Relaxed structures from a DFT study of these cases:
- bis(ethylcyclopentadienyl)ruthenium adsorbed on a full inhibitor layer of trimethoxy(propyl)silane (bound by Si(nPr)(OMe)3 → SiC6H15O3* + ½ H2; 1.9 per nm²) on bare Ru(0001)
- the reaction Ru(EtCp)2 → C14H17Ru* + H* (by C-H scission; Ru(EtCp)2 = bis(ethylcyclopentadienyl)ruthenium) at a full inhibitor layer of trimethoxy(propyl)silane (bound by Si(nPr)(OMe)3 → SiC6H15O3* + ½ H2; 1.9 per nm²) on bare Ru(0001)
- the reaction [C6H15O3Si]* + Ru(EtCp)2 → EtCp* + [C6H15O3Si]Ru(EtCp)* (Ru(EtCp)2 = bis(ethylcyclopentadienyl)ruthenium) at a full inhibitor layer of trimethoxy(propyl)silane (bound by Si(nPr)(OMe)3 → SiC6H15O3* + ½ H2; 1.9 per nm²) on bare Ru(0001)
- bis(ethylcyclopentadienyl)ruthenium adsorbed on a full inhibitor layer of trimethoxy(propyl)silane (bound by Si(nPr)(OMe)3 → SiC6H15O3* + ½ H2; 1.9 per nm²), less one molecule per cell, on bare Ru(0001)
- the reaction Ru(EtCp)2 → C14H17Ru* + H* (by C-H scission; Ru(EtCp)2 = bis(ethylcyclopentadienyl)ruthenium) at a full inhibitor layer of trimethoxy(propyl)silane (bound by Si(nPr)(OMe)3 → SiC6H15O3* + ½ H2; 1.9 per nm²), less one molecule per cell, on bare Ru(0001)

They can include metastable forms and reference structures, such as a clean host or a free molecule. Learned potentials proposed many of the starting structures, and made any amorphous part.

A slab (C32H63O9Ru101Si3), relaxed in r2SCAN+rVV10 with the first 50 atoms held:
208
Lattice="13.485 0 0 -6.7425 11.6784 0 0 0 30" pbc="T T F"
Ru 0 1.557 6
Ru 2.697 1.557 6
Ru 5.394 1.557 6
Ru 8.091 1.557 6
Ru 10.788 1.557 6
Ru -1.349 3.893 6
Ru 1.348 3.893 6
Ru 4.045 3.893 6
Ru 6.742 3.893 6
Ru 9.439 3.893 6
Ru -2.697 6.229 6
Ru 0 6.229 6
Ru 2.697 6.229 6
Ru 5.394 6.229 6
Ru 8.091 6.229 6
Ru -4.046 8.564 6
Ru -1.349 8.564 6
Ru 1.348 8.564 6
Ru 4.045 8.564 6
Ru 6.742 8.564 6
Ru -5.394 10.9 6
Ru -2.697 10.9 6
Ru 0 10.9 6
Ru 2.697 10.9 6
Ru 5.394 10.9 6
Ru 1.348 0.779 8.126
Ru 4.045 0.779 8.126
Ru 6.742 0.779 8.126
Ru 9.439 0.779 8.126
Ru 12.136 0.779 8.126
Ru 0 3.114 8.126
Ru 2.697 3.114 8.126
Ru 5.394 3.114 8.126
Ru 8.091 3.114 8.126
Ru 10.788 3.114 8.126
Ru -1.349 5.45 8.126
Ru 1.348 5.45 8.126
Ru 4.045 5.45 8.126
Ru 6.742 5.45 8.126
Ru 9.439 5.45 8.126
Ru -2.697 7.786 8.126
Ru 0 7.786 8.126
Ru 2.697 7.786 8.126
Ru 5.394 7.786 8.126
Ru 8.091 7.786 8.126
Ru -4.046 10.121 8.126
Ru -1.349 10.121 8.126
Ru 1.348 10.121 8.126
Ru 4.045 10.121 8.126
Ru 6.742 10.121 8.126
Ru -0.001 1.552 10.248
Ru 2.691 1.558 10.246
Ru 5.4 1.554 10.249
Ru -1.347 3.894 10.25
Ru 4.044 3.893 10.247
Ru -2.695 6.225 10.243
Ru 5.39 6.228 10.243
Ru -1.348 8.571 10.246
Ru 4.043 8.563 10.25
Ru 5.391 10.905 10.249
Ru 8.089 1.555 10.256
Ru 10.789 1.558 10.253
Ru 1.345 3.898 10.261
Ru 6.74 3.891 10.259
Ru 9.44 3.897 10.253
Ru -0.001 6.225 10.255
Ru 2.695 6.228 10.257
Ru 8.09 6.241 10.257
Ru -4.055 8.567 10.27
Ru 1.346 8.56 10.256
Ru 6.749 8.562 10.257
Ru -5.39 10.895 10.268
Ru -2.694 10.899 10.251
Ru 0.003 10.908 10.255
Ru 2.691 10.901 10.263
Ru 1.356 0.792 12.28
Ru 4.016 0.801 12.278
Ru 9.47 0.801 12.345
Ru 12.135 0.777 12.267
Ru -0.005 3.082 12.335
Ru 2.723 3.089 12.278
Ru 5.362 3.128 12.306
Ru 8.104 3.143 12.288
Ru 10.768 3.121 12.279
Ru 6.734 5.421 12.301
Ru 9.425 5.421 12.286
Ru 1.378 5.461 12.343
Ru 4.061 5.451 12.289
Ru -2.685 7.792 12.286
Ru -0.004 7.801 12.277
Ru 2.727 7.784 12.287
Ru 5.348 7.781 12.282
Ru -1.346 10.107 12.273
Ru 1.348 10.086 12.339
Ru 4.055 10.112 12.273
Ru 6.704 10.136 12.338
Ru 6.72 0.804 12.359
Ru -1.376 5.466 12.357
Ru 8.075 7.755 12.373
Ru -4.017 10.138 12.35
H -2.427 7.602 14.441
C 6.492 0.75 14.528
C -1.506 5.632 14.528
H 6.744 5.77 14.504
O 9.446 0.765 14.618
H 5.322 2.594 14.58
O -0.092 3.116 14.61
O 1.359 5.432 14.648
C 7.987 7.553 14.56
O 1.367 10.124 14.588
O 6.691 10.144 14.61
H -1 11.632 14.642
H 5.836 7.262 14.677
H -0.688 7.637 14.669
O -4.112 10.082 14.66
H 4.745 10.762 14.742
H 3.379 0.319 14.799
H 7.766 3.243 14.85
H -2.424 5.096 14.81
H 2.86 8.706 14.79
H 0.256 1.124 14.942
H 3.309 5.972 14.948
H 8.903 7.024 14.863
H 1.7 2.148 15.04
H 3.015 4.227 15.045
C 6.762 6.762 15.016
C -1.592 7.086 14.98
Si 8.045 0.026 15.118
H 11.332 1.427 15.054
Si -0.064 4.71 15.115
Si 8.004 9.27 15.146
C 6.015 2.022 15.236
H 10.067 2.665 15.155
C 0.638 2.086 15.297
C 2.613 5.21 15.314
C 1.98 9.067 15.339
C 10.307 1.619 15.376
H 1.266 8.246 15.437
C 5.487 10.269 15.379
C -3.527 11.128 15.448
C 7.121 2.957 15.696
H 5.109 9.286 15.672
H -2.566 10.781 15.836
H 5.394 1.752 16.106
H 6.711 3.879 16.106
H 2.275 9.429 16.323
H 5.685 10.867 16.271
H -4.187 11.403 16.274
H 10.185 1.412 16.441
H 0.505 2.183 16.376
H 2.482 5.287 16.393
H 7.747 2.493 16.465
C 6.65 6.488 16.515
C -1.829 7.326 16.47
H 5.764 5.889 16.74
H -1.984 8.39 16.672
O 0.142 4.613 16.757
H -2.717 6.785 16.81
O 7.855 9.55 16.771
O 1.532 11.638 16.753
H 7.528 5.943 16.878
H 3.598 7.387 17.023
H 3.12 2.27 17.111
H -0.977 6.988 17.065
H 6.569 7.417 17.084
H 0.105 10.187 17.238
H -1.87 4.507 17.306
H 4.626 4.18 17.425
C -0.88 4.178 17.638
H -4.559 7.947 17.563
C 0.519 11.133 17.61
H 6.444 0.176 17.715
H -0.888 3.085 17.721
C -4.821 8.985 17.784
H 2.215 3.543 17.934
H 1.274 6.263 17.855
H -3.895 9.558 17.908
C 3.05 2.846 18.037
C 3.093 7.578 17.959
H 5.436 8.982 18.127
C 4.357 3.58 18.3
H 5.167 2.847 18.41
C 1.867 6.986 18.396
H 4.369 10.344 18.378
H -0.685 4.598 18.627
H 0.96 10.946 18.59
H 8.108 9.012 18.723
H 2.816 2.149 18.846
C 4.722 9.41 18.837
C 3.551 8.489 18.966
H 6.236 5.628 19.293
C 4.346 4.452 19.519
C 1.567 7.519 19.686
Ru 3.47 6.453 19.779
C 5.368 5.385 19.89
C 2.601 8.44 20.037
H 6.265 10.412 19.976
C 5.43 9.73 20.146
H 0.708 7.269 20.291
H 2.499 3.825 20.62
C 3.396 4.426 20.59
H 5.813 8.817 20.605
H 4.756 10.205 20.862
H 2.656 9.004 20.956
C 5.055 5.917 21.177
C 3.83 5.326 21.61
H 5.643 6.632 21.732
H 3.325 5.52 22.544

A slab (C32H63O9Ru101Si3), relaxed in r2SCAN+rVV10 with the first 50 atoms held:
208
Lattice="13.485 0 0 -6.7425 11.6784 0 0 0 30" pbc="T T F"
Ru 0 1.557 6
Ru 2.697 1.557 6
Ru 5.394 1.557 6
Ru 8.091 1.557 6
Ru 10.788 1.557 6
Ru -1.349 3.893 6
Ru 1.348 3.893 6
Ru 4.045 3.893 6
Ru 6.742 3.893 6
Ru 9.439 3.893 6
Ru -2.697 6.229 6
Ru 0 6.229 6
Ru 2.697 6.229 6
Ru 5.394 6.229 6
Ru 8.091 6.229 6
Ru -4.046 8.564 6
Ru -1.349 8.564 6
Ru 1.348 8.564 6
Ru 4.045 8.564 6
Ru 6.742 8.564 6
Ru -5.394 10.9 6
Ru -2.697 10.9 6
Ru 0 10.9 6
Ru 2.697 10.9 6
Ru 5.394 10.9 6
Ru 1.348 0.779 8.126
Ru 4.045 0.779 8.126
Ru 6.742 0.779 8.126
Ru 9.439 0.779 8.126
Ru 12.136 0.779 8.126
Ru 0 3.114 8.126
Ru 2.697 3.114 8.126
Ru 5.394 3.114 8.126
Ru 8.091 3.114 8.126
Ru 10.788 3.114 8.126
Ru -1.349 5.45 8.126
Ru 1.348 5.45 8.126
Ru 4.045 5.45 8.126
Ru 6.742 5.45 8.126
Ru 9.439 5.45 8.126
Ru -2.697 7.786 8.126
Ru 0 7.786 8.126
Ru 2.697 7.786 8.126
Ru 5.394 7.786 8.126
Ru 8.091 7.786 8.126
Ru -4.046 10.121 8.126
Ru -1.349 10.121 8.126
Ru 1.348 10.121 8.126
Ru 4.045 10.121 8.126
Ru 6.742 10.121 8.126
Ru -0.001 1.552 10.248
Ru 2.691 1.557 10.246
Ru 5.401 1.555 10.25
Ru 4.043 3.893 10.246
Ru -2.695 6.224 10.243
Ru 5.39 6.228 10.243
Ru -1.348 8.571 10.246
Ru 5.391 10.905 10.249
Ru 8.089 1.555 10.256
Ru 10.789 1.558 10.253
Ru -1.347 3.894 10.25
Ru 1.345 3.898 10.261
Ru 6.74 3.891 10.259
Ru 9.44 3.897 10.253
Ru -0.002 6.224 10.255
Ru 2.695 6.228 10.257
Ru 8.091 6.241 10.257
Ru -4.055 8.567 10.27
Ru 1.346 8.56 10.256
Ru 4.043 8.563 10.25
Ru 6.75 8.562 10.256
Ru -5.39 10.895 10.268
Ru -2.694 10.9 10.251
Ru 0.003 10.908 10.255
Ru 2.691 10.901 10.263
Ru 1.357 0.792 12.28
Ru 4.017 0.802 12.278
Ru 9.469 0.8 12.345
Ru 12.135 0.777 12.267
Ru -0.005 3.082 12.335
Ru 2.724 3.09 12.278
Ru 5.361 3.129 12.304
Ru 8.103 3.143 12.289
Ru 10.767 3.121 12.279
Ru 4.06 5.45 12.289
Ru 6.734 5.421 12.301
Ru 9.425 5.421 12.286
Ru 1.378 5.462 12.344
Ru -2.685 7.792 12.286
Ru -0.004 7.801 12.276
Ru 2.728 7.784 12.286
Ru 5.348 7.782 12.283
Ru -1.346 10.107 12.273
Ru 1.348 10.085 12.34
Ru 4.055 10.111 12.273
Ru 6.705 10.137 12.337
Ru 6.719 0.806 12.361
Ru -1.376 5.466 12.358
Ru 8.077 7.755 12.371
Ru -4.017 10.138 12.35
C 6.491 0.74 14.53
C -1.506 5.632 14.529
H 6.731 5.775 14.488
H -2.436 7.596 14.451
O 9.449 0.753 14.615
H 5.289 2.557 14.627
O -0.09 3.116 14.612
C 7.984 7.551 14.556
O 1.354 10.117 14.585
O 6.699 10.148 14.609
H -0.997 11.616 14.634
O 1.359 5.433 14.651
H 5.83 7.274 14.653
H -0.696 7.641 14.664
O -4.107 10.077 14.662
H 4.76 10.783 14.746
H 3.371 0.319 14.801
H 7.729 3.248 14.847
H -2.424 5.094 14.811
H 0.288 1.128 14.93
H 8.893 7.015 14.863
H 2.945 8.828 14.903
H 11.328 1.444 15.038
H 3.029 4.245 15.042
H 3.3 5.994 14.966
C 6.75 6.768 15
C -1.594 7.085 14.983
Si 8.046 0.018 15.117
H 1.713 2.175 15.057
Si -0.064 4.711 15.118
Si 8.007 9.266 15.145
H 10.043 2.66 15.161
H 1.332 8.161 15.224
C 6.006 1.996 15.263
C 0.648 2.093 15.298
C 2.613 5.22 15.321
C 1.958 9.05 15.327
C 10.303 1.617 15.372
C 5.503 10.295 15.385
C -3.529 11.127 15.449
C 7.107 2.946 15.705
H 5.121 9.32 15.697
H -2.567 10.786 15.838
H 5.417 1.703 16.147
H 6.691 3.859 16.131
H 5.712 10.906 16.265
H -4.191 11.397 16.276
H 10.196 1.399 16.436
H 0.498 2.177 16.376
H 2.475 5.283 16.4
H 2.05 9.329 16.376
H 7.758 2.488 16.457
C 6.62 6.49 16.496
C -1.816 7.325 16.476
H 5.73 5.891 16.707
H -1.975 8.388 16.679
O 0.139 4.613 16.76
H -2.694 6.778 16.828
O 7.855 9.541 16.77
O 1.54 11.634 16.75
H 7.492 5.943 16.867
H 3.572 7.405 17.031
H -0.953 6.994 17.06
H 6.532 7.416 17.068
H -0.233 10.572 17.099
H 3.052 2.281 17.214
H -1.877 4.485 17.287
H 4.618 4.156 17.439
H -4.551 7.931 17.535
C -0.887 4.176 17.635
C 0.53 11.158 17.627
H -0.879 3.085 17.734
C -4.835 8.957 17.783
H 1.304 6.219 17.92
H -3.922 9.541 17.945
H 2.213 3.596 18.041
C 3.09 7.579 17.982
H 6.78 0.321 18.124
C 3.03 2.876 18.13
H 5.408 9.033 18.109
C 4.365 3.578 18.333
H 4.298 10.368 18.324
H 5.159 2.825 18.426
C 1.894 6.953 18.45
H 0.991 10.516 18.382
H -0.711 4.613 18.62
H 8.074 8.944 18.711
C 4.684 9.46 18.809
H 2.803 2.202 18.959
C 3.544 8.506 18.974
H 6.291 5.647 19.165
C 4.424 4.472 19.533
C 1.61 7.48 19.746
C 5.461 5.419 19.816
Ru 3.547 6.471 19.797
H 6.206 10.537 19.906
C 2.623 8.433 20.068
C 5.388 9.842 20.104
H 0.77 7.212 20.369
H 5.794 8.955 20.593
C 3.545 4.465 20.663
H 2.662 3.854 20.769
H 4.705 10.326 20.805
H 2.678 9.008 20.979
C 5.226 5.981 21.106
C 4.036 5.393 21.63
H 5.847 6.705 21.608
H 3.595 5.6 22.592

A slab (C18H45O9Ru100Si3), relaxed in r2SCAN+rVV10 with the first 50 atoms held:
175
Lattice="13.485 0 0 -6.7425 11.6784 0 0 0 27.5" pbc="T T F"
Ru 0 1.557 6
Ru 2.697 1.557 6
Ru 5.394 1.557 6
Ru 8.091 1.557 6
Ru 10.788 1.557 6
Ru -1.349 3.893 6
Ru 1.348 3.893 6
Ru 4.045 3.893 6
Ru 6.742 3.893 6
Ru 9.439 3.893 6
Ru -2.697 6.229 6
Ru 0 6.229 6
Ru 2.697 6.229 6
Ru 5.394 6.229 6
Ru 8.091 6.229 6
Ru -4.046 8.564 6
Ru -1.349 8.564 6
Ru 1.348 8.564 6
Ru 4.045 8.564 6
Ru 6.742 8.564 6
Ru -5.394 10.9 6
Ru -2.697 10.9 6
Ru 0 10.9 6
Ru 2.697 10.9 6
Ru 5.394 10.9 6
Ru 1.348 0.779 8.126
Ru 4.045 0.779 8.126
Ru 6.742 0.779 8.126
Ru 9.439 0.779 8.126
Ru 12.136 0.779 8.126
Ru 0 3.114 8.126
Ru 2.697 3.114 8.126
Ru 5.394 3.114 8.126
Ru 8.091 3.114 8.126
Ru 10.788 3.114 8.126
Ru -1.349 5.45 8.126
Ru 1.348 5.45 8.126
Ru 4.045 5.45 8.126
Ru 6.742 5.45 8.126
Ru 9.439 5.45 8.126
Ru -2.697 7.786 8.126
Ru 0 7.786 8.126
Ru 2.697 7.786 8.126
Ru 5.394 7.786 8.126
Ru 8.091 7.786 8.126
Ru -4.046 10.121 8.126
Ru -1.349 10.121 8.126
Ru 1.348 10.121 8.126
Ru 4.045 10.121 8.126
Ru 6.742 10.121 8.126
Ru 2.692 1.556 10.247
Ru -2.694 6.225 10.241
Ru 5.389 6.227 10.241
Ru -1.348 8.569 10.244
Ru -2.694 10.903 10.247
Ru 0 1.552 10.251
Ru 5.399 1.553 10.25
Ru 8.088 1.554 10.257
Ru 10.791 1.558 10.252
Ru -1.345 3.895 10.25
Ru 1.346 3.899 10.264
Ru 4.043 3.894 10.251
Ru 6.74 3.891 10.256
Ru 9.441 3.896 10.252
Ru 0 6.226 10.253
Ru 2.695 6.228 10.258
Ru 8.088 6.239 10.256
Ru -4.056 8.565 10.266
Ru 1.347 8.561 10.255
Ru 4.042 8.564 10.251
Ru 6.749 8.564 10.257
Ru -5.393 10.897 10.264
Ru 0.003 10.907 10.254
Ru 2.691 10.898 10.264
Ru 5.391 10.905 10.251
Ru 1.362 0.791 12.285
Ru 4.014 0.803 12.281
Ru 9.473 0.793 12.338
Ru 12.138 0.776 12.27
Ru -0.002 3.085 12.337
Ru 2.724 3.094 12.284
Ru 5.36 3.128 12.307
Ru 8.112 3.145 12.284
Ru 10.772 3.117 12.275
Ru 4.054 5.449 12.291
Ru 6.73 5.42 12.297
Ru 9.422 5.423 12.282
Ru 1.374 5.47 12.348
Ru -2.682 7.789 12.286
Ru -0.01 7.804 12.276
Ru 2.724 7.788 12.286
Ru 5.348 7.783 12.285
Ru -4.021 10.132 12.341
Ru -1.349 10.105 12.271
Ru 1.342 10.088 12.346
Ru 4.054 10.109 12.277
Ru 6.705 10.138 12.342
Ru 6.724 0.815 12.359
Ru -1.379 5.469 12.354
Ru 8.063 7.743 12.371
H -2.614 7.485 14.442
C 6.551 0.892 14.531
H 5.505 2.816 14.535
C -1.593 5.564 14.518
H 6.609 5.774 14.523
C 7.93 7.498 14.55
O 9.501 0.727 14.601
O -0.068 3.134 14.618
O -4.089 10.007 14.572
O 6.756 10.132 14.641
O 1.299 10.172 14.616
H 5.748 0.165 14.675
O 1.282 5.511 14.659
H 5.765 7.303 14.676
H 7.977 3.335 14.763
H -2.468 4.938 14.755
H 4.718 10.344 14.768
H 0.463 1.175 14.872
H 8.813 6.922 14.856
H -0.93 7.595 14.906
H 11.411 1.343 14.985
H 3.126 6.319 15.017
C 6.672 6.77 15.021
H 2.865 8.884 15.039
H -2.084 10.113 14.97
Si 8.06 0.083 15.119
H 1.783 2.327 15.15
H 10.185 2.615 15.1
Si -0.107 4.731 15.128
C -1.825 6.975 15.053
Si 8.055 9.203 15.136
C 6.168 2.214 15.201
H 1.234 8.203 15.177
H -3.004 11.626 15.218
C 10.399 1.565 15.329
C 0.715 2.149 15.307
H 3.04 4.566 15.259
C -3.021 10.539 15.347
C 2.506 5.51 15.412
C 1.844 9.087 15.375
C 5.577 10.271 15.444
C 7.335 3.088 15.625
H 6.989 4.032 16.043
H 5.642 11.187 16.036
H 5.534 2.014 16.079
H 5.45 9.411 16.106
H 10.295 1.375 16.399
H 0.48 2.163 16.374
H 7.957 2.593 16.378
H 1.833 9.335 16.439
H -3.145 10.277 16.399
H 2.285 5.661 16.469
C 6.564 6.532 16.529
C -2.278 7.051 16.512
H -3.122 6.379 16.69
O 8.287 0.044 16.755
O 0.083 4.638 16.769
H 5.701 5.903 16.765
H -2.599 8.06 16.782
O -5.381 9.344 16.778
H -5.392 11.439 16.843
H 7.463 6.038 16.909
H -1.511 3.3 17.015
H 6.467 7.473 17.073
H -1.464 6.764 17.181
H -0.469 11.332 17.172
C -5.451 10.563 17.499
C -0.886 3.999 17.584
C 0.461 11.641 17.664
H -1.545 4.737 18.049
H 7.034 0.938 18.131
H 7.094 10.611 18.056
H -4.624 10.609 18.212
H -0.371 3.443 18.37
H 0.701 10.914 18.443

A slab (C32H63O9Ru101Si3), relaxed in r2SCAN+rVV10 with the first 50 atoms held:
208
Lattice="13.485 0 0 -6.7425 11.6784 0 0 0 30" pbc="T T F"
Ru 0 1.557 6
Ru 2.697 1.557 6
Ru 5.394 1.557 6
Ru 8.091 1.557 6
Ru 10.788 1.557 6
Ru -1.349 3.893 6
Ru 1.348 3.893 6
Ru 4.045 3.893 6
Ru 6.742 3.893 6
Ru 9.439 3.893 6
Ru -2.697 6.229 6
Ru 0 6.229 6
Ru 2.697 6.229 6
Ru 5.394 6.229 6
Ru 8.091 6.229 6
Ru -4.046 8.564 6
Ru -1.349 8.564 6
Ru 1.348 8.564 6
Ru 4.045 8.564 6
Ru 6.742 8.564 6
Ru -5.394 10.9 6
Ru -2.697 10.9 6
Ru 0 10.9 6
Ru 2.697 10.9 6
Ru 5.394 10.9 6
Ru 1.348 0.779 8.126
Ru 4.045 0.779 8.126
Ru 6.742 0.779 8.126
Ru 9.439 0.779 8.126
Ru 12.136 0.779 8.126
Ru 0 3.114 8.126
Ru 2.697 3.114 8.126
Ru 5.394 3.114 8.126
Ru 8.091 3.114 8.126
Ru 10.788 3.114 8.126
Ru -1.349 5.45 8.126
Ru 1.348 5.45 8.126
Ru 4.045 5.45 8.126
Ru 6.742 5.45 8.126
Ru 9.439 5.45 8.126
Ru -2.697 7.786 8.126
Ru 0 7.786 8.126
Ru 2.697 7.786 8.126
Ru 5.394 7.786 8.126
Ru 8.091 7.786 8.126
Ru -4.046 10.121 8.126
Ru -1.349 10.121 8.126
Ru 1.348 10.121 8.126
Ru 4.045 10.121 8.126
Ru 6.742 10.121 8.126
Ru -0.002 1.547 10.246
Ru 2.69 1.551 10.244
Ru 5.401 1.554 10.236
Ru 8.091 1.565 10.237
Ru 1.342 3.893 10.249
Ru 4.041 3.89 10.224
Ru 6.746 3.879 10.249
Ru 9.425 3.887 10.239
Ru 2.697 6.231 10.237
Ru 5.394 6.232 10.231
Ru 4.042 8.566 10.241
Ru 5.393 10.905 10.245
Ru 10.786 1.552 10.263
Ru -1.347 3.892 10.271
Ru -2.683 6.232 10.265
Ru -0.003 6.217 10.268
Ru 8.097 6.248 10.252
Ru -4.047 8.563 10.267
Ru -1.354 8.569 10.265
Ru 1.343 8.556 10.258
Ru 6.754 8.566 10.258
Ru -5.383 10.889 10.266
Ru -2.702 10.891 10.258
Ru 0.009 10.911 10.252
Ru 2.694 10.9 10.271
Ru 1.356 0.78 12.272
Ru 4.015 0.808 12.288
Ru 6.691 0.772 12.337
Ru 9.442 0.772 12.34
Ru 12.116 0.773 12.271
Ru 0.021 3.067 12.326
Ru 2.74 3.105 12.252
Ru 5.337 3.112 12.298
Ru 10.776 3.094 12.294
Ru 4.056 5.44 12.255
Ru 9.444 5.442 12.306
Ru 1.405 5.451 12.322
Ru 6.707 5.459 12.279
Ru -2.703 7.782 12.294
Ru -0.014 7.779 12.292
Ru 2.723 7.782 12.266
Ru 5.35 7.789 12.282
Ru -1.323 10.14 12.305
Ru 1.386 10.056 12.342
Ru 4.053 10.118 12.274
Ru 6.716 10.148 12.322
Ru 8.163 3.146 12.398
Ru -1.313 5.444 12.391
Ru 8.048 7.756 12.392
Ru -4.022 10.102 12.361
H 6.682 3.847 13.256
C 9.162 3.977 14.195
H 9.442 5.091 14.203
H -0.956 10.671 14.233
C 6.058 0.097 14.286
H 4.01 0.91 14.402
H 5.49 7.646 14.448
H 10.128 3.495 14.464
H 6.176 6.025 14.483
H -0.251 7.501 14.493
O 9.046 0.804 14.637
O 0.169 2.99 14.589
O 1.628 5.32 14.571
C -1.14 5.517 14.595
C 7.671 7.599 14.564
O 1.35 9.981 14.631
O 6.719 10.286 14.577
H 0.609 0.991 14.651
H 3.359 6.389 14.738
H -1.986 7.467 14.711
H 4.761 10.837 14.653
O -4.14 10.009 14.794
H 5.491 2.868 14.895
C 6.297 7.032 14.927
C 4.919 0.784 15.047
H 10.945 1.436 15.027
H -2.054 5.052 14.974
H 8.451 6.937 14.954
C -1.065 6.973 15.045
H 3.177 9.064 14.963
Si 0.979 11.557 15.027
H 1.949 2.045 15.146
H 7.25 4.303 15.095
H -2.162 9.534 15.078
C 0.865 1.903 15.205
Si 0.274 4.553 15.159
H 3.504 4.685 15.215
Si 7.896 9.281 15.177
C 2.855 5.567 15.257
H 1.735 8.107 15.347
C 8.199 3.84 15.384
C 2.174 9.104 15.398
C 5.571 10.619 15.356
H 7.957 2.787 15.53
C 10.06 1.14 15.595
C -3.095 9.493 15.635
C 5.23 2.132 15.663
H 4.557 0.121 15.84
H -3.289 8.455 15.917
H 5.285 9.795 16.014
H 5.779 11.51 15.953
H 10.289 0.28 16.225
H 0.543 1.803 16.245
H 9.723 1.961 16.227
H 4.361 2.511 16.211
H 2.651 5.851 16.292
H -3.37 5.992 16.274
H 6.066 2.059 16.364
C 5.957 6.916 16.416
H 2.217 9.444 16.437
C -0.835 7.238 16.537
H -3.028 10.088 16.548
H 5.05 6.323 16.563
O 7.773 0.013 16.676
C 8.542 4.469 16.706
O 0.49 4.425 16.781
H 0.171 6.938 16.841
H -0.944 8.301 16.769
O 7.79 9.412 16.821
H 5.81 7.893 16.882
H -0.638 10.463 16.942
H -4.991 11.381 16.911
H 2.354 3.493 17.005
C 9.407 5.573 16.973
H 6.77 6.43 16.951
H -1.439 2.545 17.159
H -1.533 6.67 17.157
C -5.474 10.616 17.533
C 0.056 11.091 17.509
C 1.511 3.868 17.589
C 7.769 4.253 17.896
H 7.063 11.018 17.904
H 6.225 0.187 18.026
H 6.994 3.508 18.002
C 11.61 2.727 18.131
H 1.098 3.045 18.179
H 1.882 4.632 18.277
C 9.158 6.05 18.296
H 0.552 10.466 18.257
H 10.1 1.083 18.357
Ru 9.864 4.002 18.442
H -4.83 10.41 18.392
C 10.583 1.958 18.763
H -0.8 4.568 18.804
H -3.842 6.889 18.771
C 8.133 5.234 18.868
C -1.531 3.803 19.007
H 7.615 1.86 19.737
H 7.706 5.345 19.853
H 8.507 0.358 19.955
C 10.282 2.555 20.028
C 11.138 3.693 20.172
C 8.156 1.256 20.467
H -2.329 4.356 21.025
C 9.319 2.045 21.054
H 7.461 0.943 21.248
H 8.942 2.893 21.632
H 9.866 1.411 21.764
